Relaxed crystal structures

Sc3C2O (P-3m1), relaxed in r2SCAN:
{"group": "P-3m1", "cell": {"a": 3.232, "c": 8.136}, "sites": [["Sc", "2d", "1/3", "2/3", 0.1694], ["Sc", "1b", 0, 0, 0.5], ["C", "2d", "1/3", "2/3", 0.6743], ["O", "1a", 0, 0, 0]]}

Sc3C2O (Immm), no spin, relaxed in r2SCAN:
{"group": "Immm", "cell": {"a": 3.22, "b": 9.879, "c": 4.598}, "sites": [["O", "2a", 0, 0, 0], ["C", "4g", 0, 0.3356, 0], ["Sc", "2c", 0.5, 0.5, 0], ["Sc", "4h", 0, 0.334, 0.5]]}

Sc3AlO (Pm-3m), relaxed in PBEsol:
{"group": "Pm-3m", "cell": {"a": 4.337}, "sites": [["Sc", "3c", 0, 0.5, 0.5], ["Al", "1a", 0, 0, 0], ["O", "1b", 0.5, 0.5, 0.5]]}

Sc5O4N (I4/m), relaxed in r2SCAN:
{"group": "I4/m", "cell": {"a": 7.055, "c": 4.455}, "sites": [["Sc", "2b", 0, 0, 0.5], ["Sc", "8h", 0.2924, 0.0986, 0], ["N", "2a", 0, 0, 0], ["O", "8h", 0.1976, 0.402, 0]]}

Sc4O3N (R-3m), no spin, relaxed in r2SCAN:
{"group": "R-3m", "cell": {"a": 3.154, "c": 30.963}, "sites": [["N", "3a", 0, 0, 0], ["O", "3b", 0, 0, 0.5], ["O", "6c", 0, 0, 0.2489], ["Sc", "6c", 0, 0, 0.1263], ["Sc", "6c", 0, 0, 0.3731]]}

Sc4O3N (I4/mmm), no spin, relaxed in r2SCAN:
{"group": "I4/mmm", "cell": {"a": 4.458, "c": 8.933}, "sites": [["N", "2a", 0, 0, 0], ["O", "2b", 0, 0, 0.5], ["O", "4d", 0, 0.5, 0.25], ["Sc", "4c", 0, 0.5, 0], ["Sc", "4e", 0, 0, 0.2424]]}

Sc5O4 (I4/m), relaxed in r2SCAN:
{"group": "I4/m", "cell": {"a": 7.102, "c": 4.423}, "sites": [["Sc", "2b", 0, 0, 0.5], ["Sc", "8h", 0.3059, 0.1047, 0], ["O", "8h", 0.1972, 0.3997, 0]]}

Sc2HO (I41/amd), relaxed in r2SCAN:
{"group": "I4_1/amd", "origin": 2, "cell": {"a": 4.411, "c": 9.323}, "sites": [["Sc", "8e", 0, 0.25, 0.1122], ["O", "4a", 0, 0.75, 0.125], ["H", "4b", 0, 0.25, 0.375]]}

Sc7O6N (R-3), relaxed in r2SCAN:
{"group": "R-3", "cell": {"a": 8.334, "c": 7.733}, "sites": [["N", "3a", 0, 0, 0], ["O", "18f", 0.1421, 0.4306, 0.0021], ["Sc", "3b", 0, 0, 0.5], ["Sc", "18f", 0.187, 0.2319, 0.162]]}

Sc8CO7 (Fm-3m), relaxed in r2SCAN:
{"group": "Fm-3m", "cell": {"a": 8.959}, "sites": [["C", "4a", 0, 0, 0], ["O", "4b", 0.5, 0.5, 0.5], ["O", "24d", 0, 0.25, 0.25], ["Sc", "24e", 0.244, 0, 0], ["Sc", "8c", 0.25, 0.25, 0.25]]}

Sc9CO8 (I4/mmm), relaxed in PBEsol:
{"group": "I4/mmm", "cell": {"a": 9.423, "c": 4.431}, "sites": [["C", "2a", 0, 0, 0], ["O", "8h", 0.3303, 0.3303, 0], ["O", "8i", 0.3383, 0, 0], ["Sc", "2b", 0, 0, 0.5], ["Sc", "8h", 0.1627, 0.1627, 0], ["Sc", "8j", 0.1711, 0.5, 0]]}

Sc6O5 (C2/m), relaxed in PBEsol:
{"group": "C2/m", "cell": {"a": 5.429, "b": 9.385, "c": 5.417, "beta": 109.56}, "sites": [["Sc", "4i", 0.2446, 0, 0.2556], ["Sc", "8j", 0.2541, 0.3297, 0.2537], ["O", "2c", 0, 0, 0.5], ["O", "4h", 0, 0.6655, 0.5], ["O", "4g", 0, 0.1657, 0]]}

Sc8O6N (Fm-3m), relaxed in r2SCAN:
{"group": "Fm-3m", "cell": {"a": 8.935}, "sites": [["N", "4a", 0, 0, 0], ["O", "24d", 0, 0.25, 0.25], ["Sc", "24e", 0.2427, 0, 0], ["Sc", "8c", 0.25, 0.25, 0.25]]}

Sc4O3 (Cmmm), relaxed in PBEsol:
{"group": "Cmmm", "cell": {"a": 8.817, "b": 6.26, "c": 3.161}, "sites": [["Sc", "4g", 0.253, 0, 0], ["Sc", "4j", 0, 0.2602, 0.5], ["O", "2b", 0.5, 0, 0], ["O", "4f", 0.25, 0.25, 0.5]]}

Sc8O5N (P4/mmm), relaxed in PBEsol:
{"group": "P4/mmm", "cell": {"a": 4.398, "c": 9.087}, "sites": [["N", "1c", 0.5, 0.5, 0], ["O", "1b", 0, 0, 0.5], ["O", "4i", 0, 0.5, 0.2508], ["Sc", "2f", 0, 0.5, 0], ["Sc", "2e", 0, 0.5, 0.5], ["Sc", "2g", 0, 0, 0.2624], ["Sc", "2h", 0.5, 0.5, 0.2363]]}

Sc8O5N (Pmmm), relaxed in r2SCAN:
{"group": "Pmmm", "cell": {"a": 8.861, "b": 6.373, "c": 3.189}, "sites": [["N", "1b", 0.5, 0, 0], ["O", "1e", 0, 0.5, 0], ["O", "4z", 0.2493, 0.2517, 0.5], ["Sc", "2i", 0.2535, 0, 0], ["Sc", "2k", 0.2499, 0.5, 0], ["Sc", "2n", 0, 0.2606, 0.5], ["Sc", "2p", 0.5, 0.2365, 0.5]]}
